Relaxed surfaces of MgVO3 (Cmcm)

Miller indices refer to the conventional cell with roughly a = 5.2 Å, b = 10.1 Å, c = 5.2 Å. A slab's termination, or an adsorbate's site, needn't be the most stable one. Unless it was free, the lattice is the bulk crystal's, which may come from another functional.

A (111) slab with OH added as an adsorbate (1 H, 12 Mg, 37 O and 12 V atoms, net moment 1 μB), relaxed in r2SCAN+U with the first 20 atoms held:
62
Lattice="7.7317 0 0 -2.9144 10.3235 0 0 0 23.3472" pbc="T T F"
O 2.051 3.573 6.047
O 4.46 8.735 6.047
O 4.788 0.794 6.152
O -0.535 5.956 6.152
Mg 3.834 2.591 6.388
V 1.221 5.112 6.439
Mg -1.489 7.753 6.388
V 3.63 10.273 6.439
O -0.196 1.231 6.825
O 5.149 3.925 6.844
O 2.212 6.393 6.825
O -0.174 9.086 6.845
Mg 1.097 2.449 7.535
V 6.201 5.028 7.503
Mg 3.506 7.611 7.535
V 0.878 10.19 7.503
O 2.901 1.58 7.829
O 0.246 4.284 7.836
O 5.31 6.742 7.829
O 2.655 9.446 7.836
O 6.15 5.04 9.476
O 0.828 10.218 9.479
O 1.129 2.407 9.594
O 3.548 7.562 9.604
V 2.906 1.622 9.785
V 5.334 6.782 9.772
Mg 2.669 9.39 9.847
Mg 0.271 4.253 9.856
O -1.242 7.885 10.186
O 3.995 2.72 10.372
O 6.823 0.407 10.485
O 1.542 5.538 10.571
V 0.195 1.499 11.042
Mg 5.251 4.06 11.015
Mg -0.073 9.203 10.975
V 2.657 6.652 11.083
O 1.958 0.716 11.228
O 4.401 5.871 11.229
O -0.624 3.229 11.384
O 1.794 8.389 11.39
O -2.158 7.746 12.811
O 0.179 1.488 13.01
O 5.323 4.095 13.047
O 2.691 6.715 13.045
O -0.011 9.253 13.005
Mg 2.003 0.685 13.274
V -0.693 3.217 13.346
V 1.685 8.382 13.33
Mg 4.579 6.006 13.421
O 3.238 1.952 13.975
O 0.382 4.26 14.066
V -1.222 8.222 14.059
O 2.684 9.429 14.15
Mg 1.695 5.62 14.342
Mg 6.917 0.471 14.383
V 4.271 3.208 14.362
O 0.494 7.338 14.417
O 5.994 2.276 14.637
O -1.935 9.691 14.664
O 3.46 4.718 14.804
O 5.692 6.774 15.022
H -1.539 6.329 15.708

A (111) slab with OH added as an adsorbate (1 H, 12 Mg, 37 O and 12 V atoms, net moment 1 μB), relaxed in r2SCAN+U with the first 20 atoms held:
62
Lattice="7.7317 0 0 -2.9144 10.3235 0 0 0 23.3472" pbc="T T F"
O 2.051 3.573 6.047
O 4.46 8.735 6.047
O 4.788 0.794 6.152
O -0.535 5.956 6.152
Mg 3.834 2.591 6.388
V 1.221 5.112 6.439
Mg -1.489 7.753 6.388
V 3.63 10.273 6.439
O -0.196 1.231 6.825
O 5.149 3.925 6.844
O 2.212 6.393 6.825
O -0.174 9.086 6.845
Mg 1.097 2.449 7.535
V 6.201 5.028 7.503
Mg 3.506 7.611 7.535
V 0.878 10.19 7.503
O 2.901 1.58 7.829
O 0.246 4.284 7.836
O 5.31 6.742 7.829
O 2.655 9.446 7.836
O 6.148 5.039 9.476
O 0.828 10.215 9.48
O 1.128 2.404 9.595
O 3.544 7.557 9.603
V 2.905 1.619 9.787
V 5.331 6.78 9.772
Mg 2.67 9.387 9.849
Mg 0.269 4.251 9.857
O -1.248 7.888 10.187
O 3.993 2.718 10.373
O 6.827 0.401 10.491
O 1.541 5.536 10.573
V 0.196 1.496 11.046
Mg 5.247 4.059 11.017
Mg -0.072 9.199 10.979
V 2.655 6.649 11.084
O 1.961 0.714 11.232
O 4.4 5.871 11.234
O -0.628 3.226 11.384
O 1.796 8.386 11.394
O -2.127 7.722 12.819
O 0.184 1.489 13.014
O 5.319 4.09 13.05
O 2.688 6.71 13.049
O -0.003 9.25 13.012
Mg 2.007 0.68 13.281
V -0.694 3.216 13.347
V 1.689 8.379 13.336
Mg 4.576 5.999 13.432
O 3.245 1.944 13.983
O 0.379 4.265 14.059
V -1.211 8.215 14.073
O 2.696 9.423 14.148
Mg 6.925 0.469 14.386
V 4.274 3.203 14.369
Mg 1.695 5.617 14.351
O 0.5 7.338 14.434
O 5.997 2.274 14.643
O -1.931 9.692 14.663
O 3.458 4.709 14.815
O 5.675 6.786 15.047
H -1.597 6.363 15.774

A (111) slab with O added as an adsorbate (12 Mg, 37 O and 12 V atoms, net moment 2 μB), relaxed in r2SCAN+U with the first 20 atoms held:
61
Lattice="7.7317 0 0 -2.9144 10.3235 0 0 0 23.3472" pbc="T T F"
O 2.051 3.573 6.047
O 4.46 8.735 6.047
O 4.788 0.794 6.152
O -0.535 5.956 6.152
Mg 3.834 2.591 6.388
V 1.221 5.112 6.439
Mg -1.489 7.753 6.388
V 3.63 10.273 6.439
O -0.196 1.231 6.825
O 5.149 3.925 6.844
O 2.212 6.393 6.825
O -0.174 9.086 6.845
Mg 1.097 2.449 7.535
V 6.201 5.028 7.503
Mg 3.506 7.611 7.535
V 0.878 10.19 7.503
O 2.901 1.58 7.829
O 0.246 4.284 7.836
O 5.31 6.742 7.829
O 2.655 9.446 7.836
O 6.179 5.07 9.485
O 0.835 10.211 9.483
O 1.155 2.441 9.595
O 3.544 7.573 9.623
V 5.36 6.804 9.749
V 2.914 1.623 9.791
Mg 2.674 9.432 9.845
Mg 0.295 4.267 9.867
O -1.221 7.93 10.068
O 4.016 2.722 10.358
O 6.84 0.422 10.476
O 1.602 5.605 10.557
V 0.211 1.518 11.048
Mg 5.273 4.043 11.032
Mg -0.089 9.202 11.004
O 4.317 5.823 11.109
V 2.73 6.662 11.109
O 1.955 0.718 11.205
O 1.851 8.31 11.327
O -0.61 3.258 11.369
O -1.909 7.474 12.747
O 0.212 1.525 12.988
O 2.734 6.653 12.957
O 0.128 9.301 12.957
O 5.337 4.154 13.05
Mg 2.039 0.625 13.304
V -0.672 3.237 13.342
V 1.703 8.399 13.315
Mg 4.678 6.04 13.65
O 3.24 2.025 13.893
O 0.427 4.271 14.028
O 2.766 9.399 14.105
V -1.232 8.057 14.175
Mg 6.995 0.446 14.371
V 4.287 3.231 14.358
Mg 1.713 5.632 14.402
O 0.59 7.339 14.415
O -1.922 9.684 14.531
O 6.006 2.277 14.596
O 3.5 4.768 14.827
O 5.711 6.994 15.181

A (111) slab with O added as an adsorbate (12 Mg, 37 O and 12 V atoms), relaxed in r2SCAN+U with the first 20 atoms held:
61
Lattice="7.7317 0 0 -2.9144 10.3235 0 0 0 23.3472" pbc="T T F"
O 2.051 3.573 6.047
O 4.46 8.735 6.047
O 4.788 0.794 6.152
O -0.535 5.956 6.152
Mg 3.834 2.591 6.388
V 1.221 5.112 6.439
Mg -1.489 7.753 6.388
V 3.63 10.273 6.439
O -0.196 1.231 6.825
O 5.149 3.925 6.844
O 2.212 6.393 6.825
O -0.174 9.086 6.845
Mg 1.097 2.449 7.535
V 6.201 5.028 7.503
Mg 3.506 7.611 7.535
V 0.878 10.19 7.503
O 2.901 1.58 7.829
O 0.246 4.284 7.836
O 5.31 6.742 7.829
O 2.655 9.446 7.836
O 6.179 5.052 9.478
O 0.826 10.229 9.492
O 1.123 2.423 9.604
O 3.581 7.583 9.6
V 2.914 1.618 9.794
Mg 0.302 4.294 9.846
V 5.378 6.826 9.752
Mg 2.669 9.4 9.851
O -1.18 7.952 10.01
O 4.004 2.718 10.392
O 6.826 0.432 10.516
O 1.59 5.518 10.602
V 0.214 1.516 11.043
Mg 5.237 4.105 10.986
V 2.695 6.666 11.083
Mg -0.084 9.169 11.063
O 1.94 0.729 11.233
O 4.456 5.91 11.231
O -0.625 3.267 11.422
O 1.83 8.376 11.363
O -1.783 7.75 12.645
O 0.243 1.625 13.025
O 5.45 4.19 13.05
O 2.791 6.766 13.026
O 0.217 9.42 13.013
Mg 2.131 0.703 13.311
V -0.666 3.244 13.318
Mg 4.724 6.235 13.341
V 1.782 8.478 13.318
O 3.328 2.115 13.878
O 0.434 4.292 13.932
V -1.156 8.167 14.141
O 2.834 9.504 14.12
Mg 1.746 5.731 14.326
Mg 7.113 0.444 14.41
V 4.33 3.346 14.363
O 0.611 7.401 14.399
O 6.152 2.408 14.616
O -1.819 9.806 14.585
O 3.493 4.79 14.814
O 5.706 7.033 15.003

A (111) slab with O added as an adsorbate (12 Mg, 37 O and 12 V atoms, net moment 2 μB), relaxed in r2SCAN+U with the first 20 atoms held:
61
Lattice="7.7317 0 0 -2.9144 10.3235 0 0 0 23.3472" pbc="T T F"
O 2.051 3.573 6.047
O 4.46 8.735 6.047
O 4.788 0.794 6.152
O -0.535 5.956 6.152
Mg 3.834 2.591 6.388
V 1.221 5.112 6.439
Mg -1.489 7.753 6.388
V 3.63 10.273 6.439
O -0.196 1.231 6.825
O 5.149 3.925 6.844
O 2.212 6.393 6.825
O -0.174 9.086 6.845
Mg 1.097 2.449 7.535
V 6.201 5.028 7.503
Mg 3.506 7.611 7.535
V 0.878 10.19 7.503
O 2.901 1.58 7.829
O 0.246 4.284 7.836
O 5.31 6.742 7.829
O 2.655 9.446 7.836
O 6.159 5.058 9.478
O 0.837 10.216 9.488
O 1.138 2.407 9.596
O 3.549 7.574 9.606
V 2.914 1.623 9.792
V 5.351 6.804 9.76
Mg 2.682 9.413 9.841
Mg 0.28 4.258 9.855
O -1.225 7.936 10.081
O 4 2.729 10.374
O 6.829 0.403 10.535
O 1.572 5.529 10.571
Mg 5.259 4.078 11.023
Mg -0.095 9.205 10.997
V 0.209 1.511 11.055
V 2.678 6.65 11.076
O 1.965 0.711 11.233
O 4.418 5.901 11.237
O -0.617 3.245 11.37
O 1.809 8.378 11.396
O -1.757 7.612 12.752
O 0.245 1.561 13.004
O 5.384 4.162 13.048
O 2.723 6.806 13.042
O 0.276 9.435 13.001
Mg 2.06 0.72 13.303
V -0.635 3.277 13.333
V 1.684 8.444 13.294
Mg 4.684 6.096 13.416
O 3.279 2.051 13.964
O 0.448 4.349 14.005
O 2.784 9.411 14.047
V -1.217 8.103 14.244
Mg 7.015 0.5 14.364
V 4.337 3.278 14.365
Mg 1.786 5.661 14.374
O 0.655 7.448 14.451
O 6.055 2.309 14.608
O -1.876 9.742 14.554
O 3.547 4.809 14.787
O 5.662 7.024 15.145

A (111) slab with O added as an adsorbate (12 Mg, 37 O and 12 V atoms), relaxed in r2SCAN+U with the first 20 atoms held:
61
Lattice="7.7317 0 0 -2.9144 10.3235 0 0 0 23.3472" pbc="T T F"
O 2.051 3.573 6.047
O 4.46 8.735 6.047
O 4.788 0.794 6.152
O -0.535 5.956 6.152
Mg 3.834 2.591 6.388
V 1.221 5.112 6.439
Mg -1.489 7.753 6.388
V 3.63 10.273 6.439
O -0.196 1.231 6.825
O 5.149 3.925 6.844
O 2.212 6.393 6.825
O -0.174 9.086 6.845
Mg 1.097 2.449 7.535
V 6.201 5.028 7.503
Mg 3.506 7.611 7.535
V 0.878 10.19 7.503
O 2.901 1.58 7.829
O 0.246 4.284 7.836
O 5.31 6.742 7.829
O 2.655 9.446 7.836
O 6.201 5.082 9.468
O 0.825 10.225 9.506
O 1.115 2.405 9.615
O 3.592 7.602 9.609
V 5.417 6.865 9.72
V 2.908 1.608 9.8
Mg 0.319 4.291 9.855
O -1.135 7.991 9.94
Mg 2.659 9.414 9.866
O 3.991 2.735 10.371
O 6.805 0.438 10.599
O 1.656 5.499 10.607
Mg 5.249 4.108 10.949
V 0.205 1.534 11.089
V 2.739 6.661 11.094
O 4.538 5.975 11.214
Mg -0.116 9.14 11.155
O 1.938 0.72 11.252
O -0.631 3.301 11.414
O 1.851 8.348 11.404
O -1.542 7.916 12.563
O 0.279 1.668 13.078
O 5.346 4.305 13.051
O 2.911 6.741 13.073
O 0.385 9.553 13.091
Mg 4.908 6.422 13.164
Mg 2.18 0.798 13.278
V -0.6 3.366 13.335
V 1.901 8.505 13.344
O 3.401 2.303 13.617
O 0.513 4.41 13.962
V -1 8.275 14.138
O 3.014 9.471 14.132
V 4.452 3.37 14.287
Mg 7.195 0.502 14.433
Mg 1.867 5.739 14.396
O 0.728 7.473 14.449
O -1.693 9.872 14.614
O 6.005 2.476 14.704
O -1.946 7.108 14.874
O 3.539 4.547 15.076

A (111) slab with O2H added as an adsorbate (1 H, 12 Mg, 38 O and 12 V atoms, net moment 1 μB), relaxed in r2SCAN+U with the first 20 atoms held:
63
Lattice="7.7317 0 0 -2.9144 10.3235 0 0 0 23.3472" pbc="T T F"
O 2.051 3.573 6.047
O 4.46 8.735 6.047
O 4.788 0.794 6.152
O -0.535 5.956 6.152
Mg 3.834 2.591 6.388
V 1.221 5.112 6.439
Mg -1.489 7.753 6.388
V 3.63 10.273 6.439
O -0.196 1.231 6.825
O 5.149 3.925 6.844
O 2.212 6.393 6.825
O -0.174 9.086 6.845
Mg 1.097 2.449 7.535
V 6.201 5.028 7.503
Mg 3.506 7.611 7.535
V 0.878 10.19 7.503
O 2.901 1.58 7.829
O 0.246 4.284 7.836
O 5.31 6.742 7.829
O 2.655 9.446 7.836
O 6.137 5.039 9.475
O 0.806 10.193 9.479
O 1.124 2.38 9.593
O 3.534 7.549 9.595
V 2.897 1.6 9.787
Mg 0.258 4.226 9.849
V 5.31 6.771 9.786
Mg 2.658 9.389 9.849
O 3.987 2.707 10.349
O -1.332 7.875 10.351
O 6.839 0.373 10.511
O 1.526 5.532 10.505
Mg 5.248 4.027 10.991
Mg -0.08 9.187 11.031
V 0.201 1.483 11.058
V 2.613 6.645 11.057
O 4.388 5.872 11.248
O 1.973 0.701 11.251
O -0.633 3.214 11.361
O 1.769 8.376 11.364
O 0.208 1.525 13.01
O 5.28 4.004 13.011
O 2.625 6.677 13.01
O -0.035 9.161 13.082
Mg 2.021 0.645 13.302
V -0.681 3.234 13.331
Mg 4.432 5.835 13.303
V 1.72 8.397 13.323
O -2.007 7.142 13.927
O 3.284 1.911 14.006
O 0.387 4.325 13.983
O 2.775 9.487 13.996
Mg 6.989 0.506 14.427
V 4.3 3.168 14.402
Mg 1.697 5.65 14.457
O 0.711 7.425 14.613
V -1.001 8.273 14.564
O 6.045 2.306 14.675
O -1.884 9.812 14.679
O 3.5 4.722 14.813
O -1.129 8.125 16.399
O -0.755 6.787 16.791
H -1.58 6.502 17.209

A (111) slab with O2H added as an adsorbate (1 H, 12 Mg, 38 O and 12 V atoms, net moment 1 μB), relaxed in r2SCAN+U with the first 20 atoms held:
63
Lattice="7.7317 0 0 -2.9144 10.3235 0 0 0 23.3472" pbc="T T F"
O 2.051 3.573 6.047
O 4.46 8.735 6.047
O 4.788 0.794 6.152
O -0.535 5.956 6.152
Mg 3.834 2.591 6.388
V 1.221 5.112 6.439
Mg -1.489 7.753 6.388
V 3.63 10.273 6.439
O -0.196 1.231 6.825
O 5.149 3.925 6.844
O 2.212 6.393 6.825
O -0.174 9.086 6.845
Mg 1.097 2.449 7.535
V 6.201 5.028 7.503
Mg 3.506 7.611 7.535
V 0.878 10.19 7.503
O 2.901 1.58 7.829
O 0.246 4.284 7.836
O 5.31 6.742 7.829
O 2.655 9.446 7.836
O 6.141 5.044 9.473
O 0.803 10.191 9.48
O 1.126 2.38 9.591
O 3.537 7.552 9.597
V 2.898 1.599 9.787
Mg 0.262 4.228 9.848
V 5.315 6.777 9.784
Mg 2.651 9.384 9.851
O 3.988 2.708 10.348
O -1.328 7.881 10.351
O 6.834 0.371 10.501
O 1.541 5.521 10.51
V 0.197 1.481 11.049
Mg 5.249 4.031 10.987
Mg -0.082 9.189 11.046
V 2.622 6.643 11.06
O 1.972 0.7 11.254
O 4.404 5.882 11.252
O -0.635 3.214 11.353
O 1.757 8.368 11.369
O 0.193 1.52 12.995
O 5.282 4.009 13.006
O 2.648 6.675 13.004
O -0.054 9.157 13.112
Mg 2.004 0.647 13.306
V -0.685 3.228 13.323
Mg 4.453 5.847 13.313
V 1.706 8.375 13.332
O 3.266 1.908 14.024
O 0.386 4.31 13.984
O 5.699 7.175 14.025
O 2.752 9.472 14.011
Mg 6.962 0.498 14.403
V 4.297 3.165 14.393
Mg 1.711 5.63 14.428
O 0.707 7.373 14.584
V -1 8.298 14.622
O 6.036 2.298 14.662
O -1.91 9.85 14.701
O 3.5 4.714 14.798
O -1.079 7.984 16.425
O -0.137 9.058 16.64
H -0.745 9.806 16.765

A (111) slab with O2H added as an adsorbate (1 H, 12 Mg, 38 O and 12 V atoms, net moment 1 μB), relaxed in r2SCAN+U with the first 20 atoms held:
63
Lattice="7.7317 0 0 -2.9144 10.3235 0 0 0 23.3472" pbc="T T F"
O 2.051 3.573 6.047
O 4.46 8.735 6.047
O 4.788 0.794 6.152
O -0.535 5.956 6.152
Mg 3.834 2.591 6.388
V 1.221 5.112 6.439
Mg -1.489 7.753 6.388
V 3.63 10.273 6.439
O -0.196 1.231 6.825
O 5.149 3.925 6.844
O 2.212 6.393 6.825
O -0.174 9.086 6.845
Mg 1.097 2.449 7.535
V 6.201 5.028 7.503
Mg 3.506 7.611 7.535
V 0.878 10.19 7.503
O 2.901 1.58 7.829
O 0.246 4.284 7.836
O 5.31 6.742 7.829
O 2.655 9.446 7.836
O 6.142 5.05 9.47
O 0.804 10.181 9.486
O 1.132 2.384 9.586
O 3.534 7.561 9.601
V 2.893 1.595 9.79
Mg 0.264 4.23 9.844
V 5.319 6.779 9.785
Mg 2.651 9.388 9.851
O 3.985 2.704 10.34
O -1.318 7.878 10.349
O 6.825 0.377 10.481
O 1.549 5.524 10.498
V 0.185 1.487 11.036
Mg 5.247 4.028 10.98
Mg -0.087 9.202 11.039
V 2.631 6.639 11.052
O 4.4 5.879 11.245
O 1.958 0.693 11.254
O -0.638 3.225 11.331
O 1.757 8.356 11.405
O 0.158 1.537 12.961
O 5.283 3.999 12.986
O 2.652 6.702 12.99
O 0.058 9.185 13.098
Mg 1.96 0.652 13.326
V -0.685 3.236 13.307
Mg 4.498 5.855 13.327
V 1.65 8.332 13.35
O 3.274 1.906 13.972
O 0.402 4.319 13.952
O -1.976 7.121 14.005
O 2.71 9.428 13.96
Mg 6.96 0.49 14.415
V 4.303 3.152 14.372
Mg 1.765 5.579 14.441
O 6.036 2.295 14.643
O 0.893 7.384 14.622
V -1.017 8.311 14.671
O -1.964 9.94 14.677
O 3.523 4.712 14.782
O -0.149 9.178 16.477
H -0.754 9.94 16.52
O -1.105 8.079 16.554

A (111) slab with O2H added as an adsorbate (1 H, 12 Mg, 38 O and 12 V atoms, net moment 1 μB), relaxed in r2SCAN+U with the first 20 atoms held:
63
Lattice="7.7317 0 0 -2.9144 10.3235 0 0 0 23.3472" pbc="T T F"
O 2.051 3.573 6.047
O 4.46 8.735 6.047
O 4.788 0.794 6.152
O -0.535 5.956 6.152
Mg 3.834 2.591 6.388
V 1.221 5.112 6.439
Mg -1.489 7.753 6.388
V 3.63 10.273 6.439
O -0.196 1.231 6.825
O 5.149 3.925 6.844
O 2.212 6.393 6.825
O -0.174 9.086 6.845
Mg 1.097 2.449 7.535
V 6.201 5.028 7.503
Mg 3.506 7.611 7.535
V 0.878 10.19 7.503
O 2.901 1.58 7.829
O 0.246 4.284 7.836
O 5.31 6.742 7.829
O 2.655 9.446 7.836
O 6.139 5.045 9.471
O 0.808 10.185 9.482
O 1.13 2.385 9.592
O 3.536 7.563 9.598
V 2.894 1.596 9.791
Mg 0.26 4.229 9.845
V 5.315 6.773 9.785
Mg 2.664 9.401 9.849
O 3.987 2.703 10.342
O -1.318 7.87 10.349
O 6.827 0.388 10.508
O 1.533 5.541 10.48
Mg 5.249 4.023 10.984
V 2.622 6.643 11.042
Mg -0.085 9.199 11.025
V 0.195 1.496 11.055
O 4.378 5.864 11.233
O 1.961 0.691 11.254
O -0.63 3.233 11.346
O 1.772 8.37 11.39
O 0.196 1.563 12.986
O 5.283 4.001 12.994
O 2.624 6.708 12.992
O 0.084 9.192 13.075
Mg 1.99 0.649 13.331
V -0.675 3.255 13.322
Mg 4.461 5.843 13.303
V 1.682 8.368 13.328
O 3.308 1.918 13.935
O -1.99 7.132 13.858
O 2.753 9.465 13.916
O 0.387 4.364 13.971
Mg 7.017 0.498 14.433
V 4.311 3.161 14.382
Mg 1.742 5.627 14.49
O 0.918 7.477 14.648
V -1.02 8.258 14.607
O 6.055 2.31 14.659
O -1.914 9.898 14.667
O 3.512 4.725 14.79
O -1.204 8.044 16.434
O -0.558 6.801 16.831
H -1.334 6.302 17.119

A (111) slab with O2H added as an adsorbate (1 H, 12 Mg, 38 O and 12 V atoms, net moment 1 μB), relaxed in r2SCAN+U with the first 20 atoms held:
63
Lattice="7.7317 0 0 -2.9144 10.3235 0 0 0 23.3472" pbc="T T F"
O 2.051 3.573 6.047
O 4.46 8.735 6.047
O 4.788 0.794 6.152
O -0.535 5.956 6.152
Mg 3.834 2.591 6.388
V 1.221 5.112 6.439
Mg -1.489 7.753 6.388
V 3.63 10.273 6.439
O -0.196 1.231 6.825
O 5.149 3.925 6.844
O 2.212 6.393 6.825
O -0.174 9.086 6.845
Mg 1.097 2.449 7.535
V 6.201 5.028 7.503
Mg 3.506 7.611 7.535
V 0.878 10.19 7.503
O 2.901 1.58 7.829
O 0.246 4.284 7.836
O 5.31 6.742 7.829
O 2.655 9.446 7.836
O 6.14 5.043 9.474
O 0.802 10.191 9.481
O 1.125 2.379 9.59
O 3.535 7.549 9.596
V 2.896 1.597 9.787
Mg 0.26 4.226 9.848
V 5.314 6.775 9.785
Mg 2.649 9.382 9.851
O 3.984 2.707 10.35
O -1.33 7.879 10.351
O 6.833 0.369 10.498
O 1.542 5.517 10.508
V 0.194 1.479 11.047
Mg 5.246 4.03 10.986
Mg -0.083 9.187 11.043
V 2.621 6.64 11.058
O 1.97 0.698 11.254
O 4.404 5.881 11.254
O -0.639 3.212 11.351
O 1.754 8.364 11.368
O 0.186 1.519 12.991
O 5.272 3.998 13.004
O 2.644 6.668 13.004
O -0.058 9.149 13.109
Mg 1.995 0.64 13.304
V -0.694 3.222 13.321
Mg 4.447 5.838 13.315
V 1.701 8.368 13.329
O 3.258 1.891 14.04
O 0.379 4.303 13.982
O 5.699 7.152 14.044
O 2.744 9.466 14.007
Mg 6.958 0.49 14.4
V 4.289 3.154 14.393
Mg 1.707 5.619 14.423
O 0.698 7.36 14.577
V -0.999 8.291 14.614
O 6.029 2.29 14.659
O -1.924 9.842 14.678
O 3.494 4.704 14.798
O -1.052 8.059 16.43
O -0.114 9.145 16.571
H -0.723 9.904 16.619

A (111) slab with O2H added as an adsorbate (1 H, 12 Mg, 38 O and 12 V atoms, net moment 1 μB), relaxed in r2SCAN+U with the first 20 atoms held:
63
Lattice="7.7317 0 0 -2.9144 10.3235 0 0 0 23.3472" pbc="T T F"
O 2.051 3.573 6.047
O 4.46 8.735 6.047
O 4.788 0.794 6.152
O -0.535 5.956 6.152
Mg 3.834 2.591 6.388
V 1.221 5.112 6.439
Mg -1.489 7.753 6.388
V 3.63 10.273 6.439
O -0.196 1.231 6.825
O 5.149 3.925 6.844
O 2.212 6.393 6.825
O -0.174 9.086 6.845
Mg 1.097 2.449 7.535
V 6.201 5.028 7.503
Mg 3.506 7.611 7.535
V 0.878 10.19 7.503
O 2.901 1.58 7.829
O 0.246 4.284 7.836
O 5.31 6.742 7.829
O 2.655 9.446 7.836
O 6.137 5.039 9.475
O 0.806 10.193 9.479
O 1.124 2.379 9.594
O 3.534 7.549 9.594
V 2.897 1.599 9.787
Mg 0.258 4.225 9.849
V 5.309 6.77 9.785
Mg 2.658 9.389 9.849
O 3.987 2.707 10.348
O -1.333 7.875 10.35
O 6.838 0.374 10.511
O 1.527 5.531 10.502
Mg 5.25 4.026 10.991
Mg -0.081 9.186 11.029
V 0.201 1.482 11.058
V 2.613 6.644 11.056
O 4.387 5.871 11.247
O 1.973 0.699 11.252
O -0.631 3.214 11.362
O 1.767 8.375 11.364
O 0.207 1.523 13.011
O 5.28 4.002 13.01
O 2.624 6.675 13.009
O -0.039 9.158 13.081
Mg 2.019 0.643 13.302
V -0.681 3.233 13.332
Mg 4.43 5.834 13.3
V 1.719 8.394 13.323
O -2.01 7.139 13.928
O 3.282 1.914 13.998
O 0.384 4.326 13.986
O 2.773 9.487 13.995
Mg 6.988 0.504 14.429
V 4.299 3.167 14.4
Mg 1.697 5.65 14.461
O 0.713 7.426 14.613
V -1.002 8.27 14.563
O 6.044 2.305 14.675
O -1.882 9.81 14.683
O 3.503 4.723 14.816
O -1.137 8.111 16.397
O -0.766 6.776 16.79
H -1.634 6.422 17.031

A (111) slab (12 Mg, 36 O and 12 V atoms), relaxed in r2SCAN+U with the first 20 atoms held:
60
Lattice="7.7317 0 0 -2.9144 10.3235 0 0 0 23.3472" pbc="T T F"
O 2.051 3.573 6.047
O 4.46 8.735 6.047
O 4.788 0.794 6.152
O -0.535 5.956 6.152
Mg 3.834 2.591 6.388
V 1.221 5.112 6.439
Mg -1.489 7.753 6.388
V 3.63 10.273 6.439
O -0.196 1.231 6.825
O 5.149 3.925 6.844
O 2.212 6.393 6.825
O -0.174 9.086 6.845
Mg 1.097 2.449 7.535
V 6.201 5.028 7.503
Mg 3.506 7.611 7.535
V 0.878 10.19 7.503
O 2.901 1.58 7.829
O 0.246 4.284 7.836
O 5.31 6.742 7.829
O 2.655 9.446 7.836
O 6.135 5.037 9.476
O 0.813 10.198 9.476
O 1.125 2.384 9.594
O 3.534 7.546 9.594
V 2.898 1.605 9.786
V 5.306 6.767 9.786
Mg 0.258 4.228 9.851
Mg 2.667 9.389 9.851
O 3.988 2.713 10.343
O -1.334 7.875 10.34
O 6.845 0.377 10.505
O 1.524 5.538 10.506
Mg 5.251 4.026 10.995
Mg -0.072 9.188 10.995
V 0.203 1.486 11.061
V 2.612 6.648 11.061
O 1.976 0.708 11.254
O 4.385 5.871 11.254
O -0.627 3.217 11.371
O 1.782 8.379 11.372
O 0.199 1.512 13.018
O 5.261 3.968 13.011
O 2.608 6.674 13.019
O -0.061 9.13 13.011
Mg 2.004 0.644 13.312
V -0.693 3.225 13.344
Mg 4.412 5.805 13.311
V 1.716 8.387 13.345
O 3.294 1.861 14.03
O 0.36 4.329 14.002
O 5.706 7.02 14.021
O 2.77 9.489 14.005
V 4.288 3.142 14.41
V -1.035 8.302 14.407
Mg 6.996 0.501 14.459
Mg 1.671 5.665 14.459
O 6.043 2.298 14.696
O 0.719 7.461 14.696
O 3.457 4.68 14.8
O -1.865 9.841 14.799
